Relaxed structures from a DFT study of these cases:
- Al on Ga's site with added H near the interface of amorphous SiO2 on amorphous InGaZnO4 (model 2)
- Al on Ga's site near the interface of amorphous SiO2 on amorphous InGaZnO4 (model 2)

They can include metastable forms and reference structures, such as a clean host or a free molecule. Learned potentials proposed many of the starting structures, and made any amorphous part.

A periodic cell (AlGa19HIn20O150Si35Zn20, charge +1), relaxed in r2SCAN:
246
Lattice="11 0 0 0 11 0 0 0 26.7144" pbc="T T T"
O 6.987 1.442 0.141
In 8.4 5.768 0.078
In 10.984 9.026 0.054
Zn 9.021 1.153 0.21
O 3.521 9.034 0.151
O 7.25 3.939 0.534
Zn 10.732 3.504 0.596
O 6.718 6.89 0.75
Zn 5.88 0.146 0.905
O 6.785 9.462 0.906
O 9.728 10.541 0.987
Ga 2.543 10.505 1.076
Zn 2.655 7.553 1.236
O 9.736 7.808 1.3
Zn 2.358 2.56 1.678
O 3.954 6.24 1.697
O 4.229 0.043 1.76
O 9.552 2.401 1.791
O 1.439 9.175 1.815
O 1.023 4.085 1.995
O 1.613 0.852 2.112
O 9.082 5.322 2.094
Zn 10.715 6.55 2.337
In 8.486 9.225 2.258
Zn 10.558 0.721 2.419
In 7.901 3.434 2.573
In 5.72 6.66 2.59
O 3.508 3.311 2.966
O 1.482 6.835 2.971
In 2.836 5.239 3.184
O 6.616 2.004 3.371
Ga 4.573 10.256 3.421
O 7.464 7.642 3.462
O 6.753 5.064 3.636
Ga 1.622 8.597 3.637
O 8.956 10.797 3.559
O 3.529 8.761 3.711
In 0.055 3.613 3.763
Ga 8.489 5.984 3.824
O 6.366 10.185 3.756
Zn 4.827 2.406 3.986
Zn 1.925 0.804 4.146
O 0.205 1.653 4.259
O 3.841 0.633 4.423
Ga 7.374 0.657 4.406
O 9.148 4.049 4.402
O 4.43 6.255 4.429
O 10.059 6.734 4.424
O 0.929 10.025 4.626
Zn 10.137 0.139 5.14
O 1.544 4.627 5.068
Zn 6.887 8.691 5.113
Ga 5.745 5.131 5.315
Ga 3.718 7.726 5.446
O 4.581 3.645 5.581
O 1.779 7.81 5.586
O 8.625 1.31 5.654
O 5.011 9.041 5.968
Ga 2.79 3.628 6.113
In 0.242 6.33 6.093
O 6.639 6.71 6.124
O 6.143 0.948 6.247
O 8.27 9.495 6.197
In 4.234 0.104 6.434
O 2.509 1.797 6.39
In 9.048 3.212 6.405
O 7.049 4.197 6.404
Ga 1.068 9.489 6.485
O 0.02 0.016 6.934
O 9.555 5.263 7.104
O 3.959 6.757 7.059
Zn 7.882 0.336 7.266
Zn 6.155 2.668 7.265
Ga 7.741 5.769 7.305
O 2.666 9.967 7.327
Ga 0.972 1.486 7.438
O 10.921 2.993 7.415
Zn 5.597 7.76 7.466
O 10.773 8.389 7.464
Al 8.998 8.811 7.616
O 2.767 4.232 7.845
O 8.03 2.234 8.132
O 1.007 6.141 8.157
O 8.258 7.367 8.313
Ga 2.93 6.043 8.367
O 4.832 0.305 8.627
Zn 10.948 4.526 8.608
H 5.558 10.65 8.602
O 8.395 10.043 8.79
Zn 3.25 2.819 9
O 5.305 3.012 8.994
O 7.163 5.225 9.049
O 5.45 8.748 9.044
O 1.788 1.49 9.114
Ga 0.587 7.82 9.205
In 3.473 9.585 9.203
O 2.524 7.691 9.554
Ga 8.613 2.666 9.804
O 4.137 5.732 9.819
Ga 8.691 6.16 9.805
Ga 5.638 4.63 9.906
O 0.523 9.581 10.024
Zn 9.825 10.551 10.021
O 10 1.488 10.127
O 9.486 4.37 10.129
O 10.297 7.068 10.254
In 7.025 8.912 10.365
In 5.231 1.368 10.546
Ga 0.717 1.987 10.525
O 3.681 2.678 10.922
O 1.053 3.807 10.856
O 3.485 10.604 11.017
O 7.355 2.134 11.094
Ga 3.711 7.035 11.169
O 7.868 7.092 11.183
O 6.081 10.615 11.332
O 8.728 9.724 11.542
O 5.914 4.72 11.731
Ga 2.701 3.93 11.75
In 1.56 10.12 11.75
Zn 10.569 4.674 11.901
O 5.314 7.858 11.857
O 0.923 1.107 12.112
O 2.995 5.687 12.298
In 9.657 7.925 12.265
O 2.719 8.268 12.251
In 7.623 0.377 12.467
Zn 6.943 3.38 12.669
O 10.794 6.291 12.849
In 6.688 6.385 12.788
In 4.39 9.636 12.76
Zn 1.468 7.063 13.198
O 0.324 9.041 13.31
O 6.148 1.833 13.454
O 2.571 3.423 13.5
O 8.083 4.74 13.515
O 10.336 3.471 13.6
O 9.006 0.75 13.836
O 8.16 7.574 13.831
O 2.455 10.476 13.788
In 0.922 2.101 13.921
O 5.614 10.474 14.179
In 3.454 5.082 14.336
O 5.277 6.221 14.414
Si 1.15 9.854 14.492
Si 9.175 4.109 14.574
Si 5.604 0.992 14.751
O 0.173 0.072 14.981
O 2.159 6.53 15.098
Si 9.528 10.996 15.137
O 4.149 1.524 15.234
O 8.957 9.511 15.305
O 8.29 3.038 15.413
Si 8.172 8.112 15.359
O 4.035 8.242 15.617
O 9.852 5.027 15.745
Si 5.304 7.236 15.718
O 1.628 2.439 15.766
O 6.61 8.142 15.81
O 1.451 8.942 15.78
O 6.606 1.159 16.025
Si 2.531 7.787 16.079
Si 3.159 2.391 16.158
O 3.871 3.969 16.178
O 9.195 0.804 16.484
Si 7.987 1.873 16.487
O 8.897 7.256 16.5
O 5.083 6.212 16.954
Si 9.4 5.844 17.08
Si 4.643 4.74 17.45
O 3.182 1.93 17.69
O 2.568 7.526 17.653
O 5.909 3.886 17.88
O 8.215 5.085 17.88
O 7.979 2.439 17.994
O 10.555 6.157 18.166
O 0.754 0.771 18.419
Si 7.401 3.846 18.519
O 3.616 4.842 18.661
Si 2.023 1.761 18.803
Si 2.575 7.92 19.226
O 1.402 3.182 19.258
O 9.869 9.766 19.263
O 2.991 9.455 19.487
Si 10.854 0.044 19.575
Si 10.85 6.541 19.724
O 1.12 7.531 19.782
O 2.889 1.081 19.994
O 3.638 7.039 20.044
O 7.387 3.882 20.127
Si 3.789 5.446 20.167
O 9.918 1.128 20.356
O 9.677 7.415 20.44
O 0.125 5.141 20.511
Si 9.284 8.981 20.608
O 0.955 10.507 20.649
Si 2.553 10.605 20.554
Si 1.256 3.982 20.661
O 5.258 5.224 20.719
O 2.652 4.723 21.047
O 7.69 9.044 20.965
Si 6.497 4.443 21.366
Si 9.385 0.584 21.799
O 0.975 2.852 21.782
O 9.812 9.971 21.843
O 7.763 0.534 21.9
O 3.18 10.485 22.009
O 5.878 3.232 22.237
Si 7.232 10.007 22.221
O 7.333 5.472 22.254
O 5.64 9.873 22.314
O 10.029 1.51 22.951
Si 4.402 10.609 23.032
Si 0.454 2.257 23.18
O 4.883 1.102 23.402
O 9.61 4.973 23.402
O 8.816 7.395 23.37
Si 8.254 5.872 23.518
Si 5.316 2.632 23.607
O 7.826 9.72 23.714
O 1.382 1.209 24.021
O 3.961 3.373 24.173
O 0.473 3.474 24.231
O 0.928 6.006 24.284
Si 8.864 8.661 24.38
O 3.904 9.916 24.395
Si 10.772 4.887 24.494
O 6.468 2.832 24.745
O 3.201 7.348 24.806
O 10.299 9.176 24.836
O 7.546 5.63 24.922
Si 2.045 6.37 25.395
Si 3.999 8.646 25.375
O 5.576 8.291 25.459
Si 1.208 1.257 25.644
Si 3.467 3.524 25.702
O 8.163 8.172 25.795
O 2.749 4.955 25.916
O 10.23 4.902 26.047
O 10.791 1.821 26.197
O 2.387 2.355 26.242
O 1.53 10.793 26.247
Si 6.372 2.908 26.363
Si 6.738 8.23 26.547
O 1.292 7.139 26.607
O 4.764 3.177 26.662

A periodic cell (AlGa19HIn20O150Si35Zn20, charge +1), relaxed in r2SCAN:
246
Lattice="11 0 0 0 11 0 0 0 26.7144" pbc="T T T"
In 8.368 5.748 0.055
In 10.964 9.065 0.086
Zn 9.002 1.186 0.216
O 6.972 1.453 0.157
O 3.509 9.045 0.162
O 7.218 3.945 0.542
Zn 10.743 3.538 0.573
O 6.698 6.883 0.734
Zn 5.891 0.147 0.944
O 6.803 9.47 0.91
O 9.723 10.601 1.047
Ga 2.553 10.517 1.083
Zn 2.625 7.565 1.244
O 9.721 7.888 1.354
Zn 2.408 2.581 1.667
O 3.924 6.233 1.669
O 4.235 0.048 1.774
O 9.551 2.447 1.768
O 1.422 9.207 1.827
O 1.052 4.101 1.959
O 1.667 0.879 2.117
O 9.079 5.342 2.069
Zn 10.648 0.799 2.334
Zn 10.69 6.601 2.346
In 8.458 9.278 2.314
In 7.878 3.413 2.576
In 5.7 6.602 2.556
O 3.526 3.325 2.979
O 1.469 6.855 2.957
In 2.831 5.251 3.182
O 6.627 1.992 3.418
O 7.434 7.611 3.435
Ga 4.548 10.263 3.44
O 6.742 5.046 3.642
Ga 1.591 8.627 3.645
In 0.056 3.684 3.714
O 3.489 8.778 3.727
O 8.854 10.799 3.665
Ga 8.476 5.981 3.8
O 6.332 10.151 3.786
Zn 4.83 2.4 4.036
O 0.203 1.709 4.149
Zn 1.955 0.896 4.207
O 9.148 4.077 4.367
O 4.435 6.278 4.406
O 10.026 6.756 4.429
O 3.849 0.628 4.466
Ga 7.311 0.665 4.56
O 0.888 10.071 4.645
Zn 10.186 0.247 5.008
Zn 6.694 8.54 5.011
O 1.51 4.675 5.069
Ga 5.72 5.118 5.336
Ga 3.664 7.714 5.443
O 4.529 3.681 5.565
O 1.734 7.82 5.556
O 8.697 1.332 5.765
O 4.975 8.996 5.999
O 6.149 0.948 6.133
Ga 2.754 3.666 6.118
In 0.224 6.347 6.104
O 2.372 1.836 6.241
O 6.594 6.687 6.166
O 8.07 9.321 6.27
In 9.062 3.329 6.365
O 7.04 4.181 6.421
In 4.285 0.084 6.486
Ga 1.02 9.509 6.475
H 7.477 10.001 6.636
O 10.908 0.086 6.945
O 3.912 6.681 7.019
O 9.54 5.334 7.122
Zn 6.313 2.518 7.291
O 2.608 9.957 7.274
Ga 0.96 1.54 7.411
O 10.903 3.041 7.412
Ga 7.703 5.762 7.354
O 10.761 8.378 7.425
Zn 5.509 7.717 7.514
Zn 8.963 0.667 7.634
Al 9.021 8.757 7.699
O 2.767 4.129 7.897
O 8.173 2.361 8.19
O 1.038 6.139 8.18
Ga 2.95 5.963 8.377
O 8.214 7.381 8.384
O 4.428 0.608 8.557
Zn 0.021 4.512 8.678
O 8.621 10.113 8.733
Zn 3.394 2.532 8.834
O 5.462 3.021 8.966
O 1.718 1.45 9.079
O 7.209 5.211 9.101
O 5.425 8.751 9.056
Ga 0.66 7.822 9.236
In 3.521 9.725 9.156
O 2.583 7.736 9.55
O 4.193 5.75 9.794
Ga 8.721 6.165 9.838
Ga 8.638 2.74 9.912
Ga 5.654 4.598 9.921
O 0.553 9.578 10.029
O 9.992 1.477 10.111
O 9.535 4.403 10.194
O 10.315 7.11 10.249
Zn 9.855 10.51 10.194
In 5.289 1.317 10.399
Ga 0.722 1.978 10.505
In 6.917 8.844 10.455
O 3.75 2.677 10.811
O 1.067 3.797 10.829
O 7.378 2.133 11.137
Ga 3.719 7.066 11.129
O 3.509 10.587 11.055
O 7.89 7.065 11.225
O 6.082 10.623 11.332
O 8.669 9.689 11.562
Ga 2.766 3.903 11.655
In 1.597 10.103 11.747
O 5.907 4.714 11.754
Zn 10.627 4.657 11.946
O 5.341 7.865 11.863
O 0.914 1.087 12.089
O 3.01 5.673 12.238
In 9.665 7.914 12.29
O 2.747 8.254 12.288
In 7.586 0.372 12.514
Zn 6.922 3.37 12.692
In 6.707 6.356 12.815
In 4.391 9.647 12.787
O 10.819 6.29 12.861
Zn 1.506 7.03 13.184
O 0.319 9.062 13.282
O 2.618 3.388 13.417
O 6.176 1.838 13.52
O 8.092 4.714 13.538
O 10.359 3.458 13.617
O 9.021 0.719 13.839
O 2.457 10.48 13.801
In 0.965 2.086 13.888
O 8.176 7.551 13.854
O 5.653 10.469 14.186
In 3.476 5.043 14.279
O 5.282 6.206 14.414
Si 1.147 9.841 14.483
Si 9.19 4.085 14.59
Si 5.622 0.98 14.79
O 0.186 0.058 15
O 2.19 6.481 15.085
Si 9.542 10.98 15.148
O 4.156 1.486 15.262
O 8.969 9.494 15.319
O 8.316 3.01 15.433
Si 8.178 8.1 15.377
O 4.036 8.226 15.611
O 1.65 2.466 15.729
Si 5.306 7.221 15.717
O 1.44 8.888 15.741
O 9.856 5.018 15.757
O 6.609 8.132 15.811
O 6.615 1.138 16.072
Si 2.532 7.749 16.059
Si 3.169 2.388 16.156
O 3.898 3.954 16.158
O 9.207 0.779 16.501
Si 8.004 1.851 16.512
O 8.892 7.246 16.525
O 5.096 6.2 16.955
Si 9.402 5.832 17.092
Si 4.655 4.724 17.438
O 2.557 7.512 17.638
O 3.162 1.934 17.69
O 5.918 3.868 17.879
O 8.219 5.07 17.89
O 7.997 2.425 18.016
O 10.556 6.147 18.178
O 0.739 0.771 18.421
Si 7.407 3.831 18.527
O 3.621 4.824 18.645
Si 2.008 1.76 18.805
Si 2.571 7.914 19.209
O 1.388 3.181 19.261
O 9.851 9.766 19.273
O 2.987 9.45 19.473
Si 10.843 0.041 19.577
Si 10.85 6.542 19.732
O 1.119 7.533 19.779
O 2.876 1.075 19.992
O 3.638 7.03 20.02
O 7.39 3.873 20.134
Si 3.791 5.438 20.147
O 9.915 1.127 20.366
O 0.128 5.146 20.526
O 9.68 7.417 20.453
Si 2.546 10.595 20.545
Si 9.278 8.981 20.622
O 0.948 10.492 20.641
Si 1.256 3.983 20.662
O 5.26 5.223 20.701
O 2.658 4.718 21.035
O 7.686 9.04 20.985
Si 6.499 4.454 21.361
Si 9.382 0.585 21.809
O 0.978 2.854 21.785
O 7.76 0.533 21.916
O 9.809 9.972 21.855
O 3.173 10.469 22
O 5.883 3.255 22.249
O 7.336 5.502 22.23
Si 7.226 10.007 22.237
O 5.634 9.878 22.328
O 10.025 1.518 22.957
Si 4.388 10.616 23.03
Si 0.45 2.265 23.182
O 4.855 1.119 23.379
O 9.607 4.978 23.382
O 8.834 7.402 23.383
Si 8.254 5.881 23.501
Si 5.302 2.643 23.604
O 7.815 9.717 23.731
O 1.376 1.216 24.025
O 3.951 3.392 24.168
O 0.471 3.488 24.228
O 0.92 6.028 24.274
Si 8.862 8.666 24.395
O 3.892 9.937 24.403
Si 10.767 4.904 24.477
O 6.448 2.819 24.753
O 3.196 7.367 24.815
O 7.53 5.618 24.894
O 10.281 9.212 24.868
Si 2.029 6.395 25.395
Si 3.992 8.666 25.384
O 5.574 8.324 25.47
Si 1.201 1.268 25.647
Si 3.449 3.545 25.693
O 8.163 8.148 25.802
O 2.728 4.973 25.906
O 10.215 4.923 26.027
O 10.784 1.833 26.199
O 2.377 2.37 26.234
O 1.519 10.808 26.262
Si 6.345 2.909 26.369
O 1.269 7.163 26.602
Si 6.739 8.238 26.554
O 4.74 3.193 26.662

A periodic cell (AlGa19HIn20O150Si35Zn20, charge +2, net moment 1 μB), relaxed in r2SCAN:
246
Lattice="11 0 0 0 11 0 0 0 26.7144" pbc="T T T"
In 8.352 5.728 0.025
In 10.977 9.072 0.092
Zn 8.993 1.194 0.22
O 6.971 1.45 0.166
O 3.52 9.053 0.175
O 7.216 3.936 0.543
Zn 10.744 3.552 0.561
O 6.707 6.878 0.739
Zn 5.884 0.123 0.905
O 6.823 9.465 0.917
Ga 2.57 10.523 1.091
O 9.728 10.626 1.096
Zn 2.632 7.57 1.24
O 9.749 7.919 1.385
Zn 2.429 2.61 1.635
O 3.929 6.234 1.671
O 4.249 0.059 1.782
O 9.562 2.457 1.773
O 1.425 9.231 1.837
O 1.053 4.109 1.955
O 1.708 0.904 2.148
O 9.081 5.35 2.058
Zn 10.712 0.841 2.294
Zn 10.703 6.583 2.324
In 8.469 9.275 2.327
In 7.883 3.422 2.57
In 5.707 6.605 2.552
O 1.476 6.867 2.946
O 3.49 3.316 3.02
In 2.83 5.263 3.181
O 6.637 2.006 3.433
O 7.446 7.62 3.44
Ga 4.553 10.268 3.441
O 6.752 5.055 3.64
Ga 1.575 8.633 3.643
In 0.059 3.692 3.708
O 3.474 8.803 3.746
O 8.847 10.801 3.715
Ga 8.488 5.988 3.79
O 6.341 10.144 3.792
Zn 4.838 2.418 4.034
O 0.179 1.697 4.135
Zn 1.982 0.947 4.23
O 9.152 4.061 4.367
O 4.44 6.288 4.402
O 10.043 6.743 4.419
O 3.886 0.631 4.497
Ga 7.296 0.659 4.546
O 0.838 10.078 4.653
Zn 10.193 0.233 5.019
Zn 6.716 8.531 5.03
O 1.507 4.69 5.064
Ga 5.729 5.128 5.331
Ga 3.666 7.723 5.437
O 1.73 7.834 5.548
O 4.544 3.686 5.576
O 8.732 1.293 5.78
O 4.991 8.997 5.999
O 6.211 0.96 6.141
Ga 2.761 3.691 6.104
In 0.22 6.346 6.114
O 2.339 1.868 6.181
O 6.589 6.693 6.168
O 8.102 9.32 6.266
In 9.075 3.357 6.376
O 7.051 4.185 6.41
In 4.337 0.053 6.496
Ga 1.03 9.499 6.481
H 7.543 10.03 6.623
O 10.911 0.109 6.922
O 3.904 6.689 7.01
O 9.536 5.352 7.107
Zn 6.304 2.547 7.294
O 2.615 9.972 7.264
Ga 0.975 1.564 7.391
O 10.894 3.048 7.437
Ga 7.708 5.775 7.351
O 10.771 8.385 7.431
Zn 5.504 7.711 7.525
Zn 9.042 0.694 7.734
Al 9.028 8.753 7.711
O 2.764 4.131 7.89
O 8.155 2.366 8.17
O 1.039 6.136 8.182
Ga 2.95 5.974 8.375
O 8.207 7.382 8.387
O 4.442 0.615 8.543
Zn 0.098 4.485 8.75
O 8.637 10.107 8.743
Zn 3.409 2.538 8.827
O 1.738 1.45 9.05
O 5.456 3.03 8.965
O 7.217 5.198 9.089
O 5.42 8.763 9.05
Ga 0.661 7.822 9.245
In 3.513 9.731 9.161
O 2.583 7.738 9.543
O 4.199 5.759 9.783
Ga 8.724 6.156 9.839
Ga 8.63 2.739 9.909
Ga 5.661 4.612 9.922
O 9.993 1.457 10.011
O 0.555 9.585 10.021
O 9.529 4.391 10.2
O 10.309 7.111 10.244
Zn 9.843 10.485 10.24
In 5.288 1.312 10.414
Ga 0.716 1.958 10.471
In 6.902 8.825 10.468
O 3.74 2.672 10.796
O 1.055 3.793 10.767
O 7.378 2.114 11.126
Ga 3.719 7.063 11.132
O 3.503 10.598 11.052
O 7.883 7.047 11.223
O 6.071 10.612 11.325
Ga 2.749 3.907 11.632
O 8.652 9.671 11.58
O 5.909 4.701 11.748
In 1.591 10.1 11.748
O 5.338 7.86 11.862
Zn 10.614 4.634 11.954
O 0.876 1.083 12.06
O 3.003 5.667 12.224
In 9.655 7.896 12.303
O 2.746 8.255 12.282
In 7.546 0.341 12.551
Zn 6.935 3.36 12.687
In 6.703 6.339 12.823
O 10.828 6.278 12.841
In 4.38 9.64 12.796
Zn 1.504 7.03 13.192
O 0.316 9.05 13.274
O 2.587 3.38 13.384
O 6.148 1.846 13.507
O 8.101 4.706 13.521
O 10.359 3.45 13.611
O 9.017 0.723 13.823
O 2.441 10.487 13.789
In 0.952 2.064 13.88
O 8.173 7.529 13.855
O 5.668 10.479 14.165
In 3.455 5.021 14.278
O 5.265 6.187 14.402
Si 1.137 9.835 14.479
Si 9.19 4.083 14.588
Si 5.609 0.988 14.788
O 0.173 0.053 14.986
O 2.182 6.475 15.077
Si 9.527 10.979 15.137
O 4.137 1.471 15.257
O 8.947 9.494 15.289
O 8.313 3.005 15.421
Si 8.17 8.092 15.375
O 4.029 8.219 15.587
O 1.643 2.466 15.711
O 9.85 5.022 15.748
Si 5.294 7.206 15.706
O 1.436 8.883 15.732
O 6.6 8.114 15.795
O 6.606 1.148 16.061
Si 2.529 7.744 16.054
Si 3.155 2.375 16.158
O 3.886 3.939 16.153
O 9.194 0.772 16.491
Si 7.999 1.853 16.508
O 8.897 7.254 16.523
O 5.077 6.19 16.943
Si 9.396 5.833 17.09
Si 4.644 4.714 17.435
O 2.559 7.515 17.631
O 3.141 1.919 17.688
O 5.91 3.86 17.869
O 8.202 5.074 17.871
O 7.997 2.428 18.009
O 10.544 6.137 18.181
O 0.724 0.765 18.43
Si 7.4 3.833 18.518
O 3.613 4.814 18.643
Si 1.994 1.751 18.814
Si 2.566 7.912 19.206
O 1.379 3.174 19.267
O 9.838 9.763 19.287
O 2.982 9.446 19.476
Si 10.834 0.034 19.59
Si 10.844 6.538 19.734
O 1.111 7.532 19.768
O 2.867 1.069 19.999
O 3.629 7.023 20.015
O 7.388 3.877 20.125
Si 3.785 5.433 20.144
O 9.909 1.121 20.385
O 0.127 5.145 20.531
O 9.675 7.41 20.461
Si 9.272 8.973 20.636
Si 2.539 10.587 20.551
Si 1.252 3.982 20.665
O 5.257 5.224 20.696
O 0.941 10.483 20.651
O 2.658 4.711 21.037
O 7.681 9.03 21.004
Si 6.502 4.464 21.352
Si 9.379 0.577 21.826
O 0.973 2.858 21.797
O 7.757 0.526 21.942
O 9.803 9.963 21.874
O 3.166 10.463 22.009
O 7.347 5.518 22.209
O 5.896 3.269 22.254
O 5.629 9.875 22.346
Si 7.221 10 22.252
O 10.025 1.509 22.976
Si 4.382 10.621 23.033
Si 0.447 2.263 23.187
O 4.845 1.127 23.373
O 9.608 4.969 23.38
O 8.864 7.396 23.398
Si 8.259 5.882 23.486
Si 5.302 2.647 23.597
O 7.804 9.7 23.751
O 1.377 1.216 24.035
O 3.954 3.401 24.169
O 0.469 3.481 24.246
O 0.922 6.029 24.279
Si 8.868 8.665 24.403
O 3.895 9.952 24.419
Si 10.769 4.904 24.472
O 6.442 2.81 24.758
O 3.198 7.377 24.829
O 7.516 5.613 24.871
O 10.274 9.241 24.89
Si 2.03 6.401 25.397
Si 3.999 8.676 25.389
O 5.581 8.333 25.484
Si 1.203 1.273 25.651
Si 3.452 3.555 25.69
O 8.179 8.127 25.814
O 2.729 4.98 25.915
O 10.213 4.932 26.025
O 10.786 1.827 26.223
O 2.376 2.381 26.243
O 1.52 10.821 26.287
Si 6.338 2.902 26.368
O 1.269 7.17 26.609
Si 6.752 8.232 26.557
O 4.735 3.194 26.671

A periodic cell (AlGa19HIn20O150Si35Zn20, charge +3), relaxed in r2SCAN:
246
Lattice="11 0 0 0 11 0 0 0 26.7144" pbc="T T T"
In 8.348 5.724 0.013
In 10.995 9.078 0.077
Zn 9.004 1.191 0.203
O 6.987 1.454 0.163
O 3.527 9.024 0.188
O 7.219 3.941 0.542
Zn 10.745 3.552 0.555
O 6.709 6.879 0.741
Zn 5.899 0.13 0.902
O 6.846 9.473 0.907
Ga 2.588 10.522 1.084
O 9.76 10.633 1.09
Zn 2.627 7.578 1.259
O 9.762 7.953 1.398
Zn 2.411 2.599 1.625
O 3.921 6.235 1.669
O 4.263 0.05 1.776
O 9.556 2.458 1.766
O 1.446 9.227 1.84
O 1.057 4.103 1.954
O 9.099 5.368 2.043
O 1.709 0.886 2.148
Zn 10.689 0.85 2.317
Zn 10.706 6.602 2.32
In 8.464 9.294 2.341
In 7.873 3.419 2.567
In 5.708 6.61 2.55
O 1.492 6.88 2.92
O 3.486 3.296 3.002
In 2.835 5.25 3.185
O 6.63 2.004 3.432
O 7.454 7.618 3.439
Ga 4.568 10.268 3.443
O 6.752 5.056 3.628
In 0.053 3.708 3.711
Ga 1.592 8.649 3.66
O 3.493 8.794 3.733
O 8.858 10.826 3.691
Ga 8.495 5.987 3.782
O 6.356 10.147 3.8
Zn 4.831 2.401 4.036
O 0.184 1.708 4.107
Zn 1.977 0.941 4.246
O 9.14 4.071 4.354
O 4.44 6.282 4.394
O 10.068 6.734 4.394
O 3.88 0.624 4.494
Ga 7.311 0.675 4.561
O 0.866 10.093 4.655
Zn 10.193 0.25 5.022
O 1.514 4.7 5.048
Zn 6.719 8.528 5.03
Ga 5.729 5.126 5.325
Ga 3.67 7.718 5.435
O 4.529 3.69 5.549
O 1.734 7.834 5.537
O 8.727 1.322 5.782
O 4.992 8.993 5.995
O 6.188 0.965 6.142
Ga 2.754 3.693 6.1
In 0.214 6.36 6.122
O 2.32 1.874 6.171
O 6.586 6.697 6.162
O 8.108 9.317 6.261
In 9.06 3.36 6.372
O 7.034 4.187 6.414
In 4.338 0.045 6.499
Ga 1.031 9.516 6.486
H 7.535 10.013 6.627
O 10.917 0.108 6.93
O 3.905 6.682 7.006
O 9.523 5.361 7.08
Zn 6.303 2.539 7.297
Ga 7.702 5.782 7.349
O 2.625 9.967 7.268
Ga 0.957 1.575 7.391
O 10.883 3.062 7.436
O 10.776 8.382 7.425
Zn 5.5 7.711 7.525
Zn 8.997 0.694 7.696
Al 9.033 8.757 7.711
O 2.766 4.126 7.887
O 8.136 2.375 8.184
O 1.036 6.131 8.184
Ga 2.948 5.975 8.376
O 8.216 7.384 8.391
O 4.437 0.628 8.554
O 8.636 10.117 8.732
Zn 3.418 2.532 8.823
Zn 0.105 4.48 8.765
O 1.743 1.473 9.044
O 5.431 3.045 8.956
O 5.421 8.771 9.044
O 7.208 5.206 9.086
Ga 0.664 7.826 9.25
In 3.512 9.731 9.168
O 2.582 7.738 9.54
O 4.187 5.755 9.788
Ga 8.719 6.156 9.845
Ga 8.624 2.736 9.918
Ga 5.659 4.624 9.927
O 9.996 1.469 10.021
O 0.553 9.589 10.02
O 9.522 4.393 10.203
O 10.31 7.113 10.25
Zn 9.839 10.498 10.228
In 5.29 1.304 10.432
Ga 0.719 1.963 10.474
In 6.897 8.823 10.472
O 3.744 2.681 10.79
O 1.056 3.8 10.761
O 7.36 2.11 11.122
Ga 3.717 7.06 11.138
O 3.502 10.6 11.056
O 7.882 7.05 11.227
O 6.067 10.602 11.336
Ga 2.747 3.918 11.631
O 8.65 9.679 11.572
O 5.907 4.702 11.749
In 1.587 10.1 11.751
O 5.335 7.858 11.862
Zn 10.598 4.612 11.957
O 0.886 1.086 12.058
O 2.999 5.67 12.233
In 9.645 7.917 12.306
O 2.742 8.256 12.277
In 7.537 0.335 12.566
Zn 6.93 3.358 12.692
In 6.705 6.336 12.83
O 10.848 6.287 12.787
In 4.378 9.636 12.808
Zn 1.51 7.041 13.21
O 0.321 9.035 13.282
O 2.597 3.37 13.376
O 6.136 1.846 13.505
O 8.11 4.701 13.506
O 10.369 3.459 13.614
O 9.027 0.732 13.812
O 2.441 10.482 13.787
In 0.954 2.058 13.881
O 8.188 7.515 13.857
O 5.674 10.48 14.166
In 3.455 5.015 14.289
O 5.264 6.182 14.401
Si 1.139 9.833 14.485
Si 9.189 4.084 14.588
Si 5.606 0.99 14.792
O 0.175 0.057 14.978
O 2.178 6.479 15.074
Si 9.528 10.984 15.13
O 4.131 1.466 15.261
O 8.943 9.5 15.266
O 8.315 3.004 15.415
Si 8.175 8.094 15.375
O 4.029 8.215 15.582
O 1.647 2.487 15.704
O 9.843 5.038 15.738
Si 5.295 7.203 15.706
O 1.438 8.885 15.739
O 6.602 8.111 15.784
O 6.606 1.153 16.06
Si 2.531 7.746 16.061
Si 3.156 2.375 16.165
O 3.888 3.937 16.156
O 9.194 0.772 16.484
Si 8.001 1.855 16.507
O 8.906 7.269 16.529
O 5.077 6.189 16.943
Si 9.392 5.84 17.09
Si 4.645 4.714 17.441
O 2.564 7.514 17.635
O 3.126 1.911 17.689
O 5.909 3.855 17.869
O 8.193 5.079 17.858
O 8.004 2.432 18.005
O 10.541 6.131 18.183
O 0.714 0.761 18.438
Si 7.4 3.834 18.513
O 3.61 4.813 18.644
Si 1.985 1.748 18.821
Si 2.562 7.91 19.213
O 1.372 3.172 19.269
O 9.831 9.76 19.295
O 2.975 9.444 19.488
Si 10.825 0.033 19.598
Si 10.839 6.535 19.736
O 1.104 7.531 19.766
O 2.859 1.067 20.005
O 3.624 7.02 20.022
O 7.389 3.874 20.119
Si 3.78 5.429 20.147
O 9.899 1.117 20.396
O 0.121 5.144 20.537
O 9.668 7.405 20.464
Si 9.266 8.967 20.639
Si 2.532 10.586 20.561
Si 1.247 3.98 20.667
O 5.252 5.216 20.696
O 0.933 10.486 20.663
O 2.653 4.706 21.04
O 7.676 9.025 21.016
Si 6.5 4.456 21.343
Si 9.374 0.572 21.837
O 0.966 2.857 21.8
O 9.797 9.954 21.883
O 7.753 0.519 21.963
O 3.159 10.465 22.022
O 7.349 5.513 22.195
O 5.901 3.261 22.253
Si 7.213 9.993 22.261
O 5.623 9.868 22.364
O 10.026 1.499 22.988
Si 4.376 10.619 23.045
Si 0.447 2.257 23.188
O 4.844 1.123 23.391
O 9.608 4.957 23.381
O 8.871 7.386 23.394
Si 8.263 5.875 23.464
Si 5.305 2.645 23.596
O 7.798 9.683 23.762
O 1.383 1.212 24.035
O 3.959 3.403 24.172
O 0.469 3.472 24.255
O 0.921 6.025 24.287
Si 8.872 8.654 24.399
O 3.889 9.947 24.435
Si 10.772 4.896 24.471
O 6.448 2.816 24.756
O 3.207 7.361 24.838
O 7.51 5.609 24.853
O 10.276 9.237 24.885
Si 2.032 6.392 25.403
Si 4.007 8.662 25.389
O 5.591 8.335 25.487
Si 1.213 1.267 25.648
Si 3.458 3.551 25.692
O 8.192 8.098 25.814
O 2.725 4.97 25.927
O 10.207 4.929 26.023
O 10.799 1.82 26.232
O 2.385 2.371 26.249
O 1.534 10.811 26.284
Si 6.344 2.903 26.365
O 1.274 7.171 26.615
Si 6.764 8.232 26.557
O 4.742 3.19 26.675
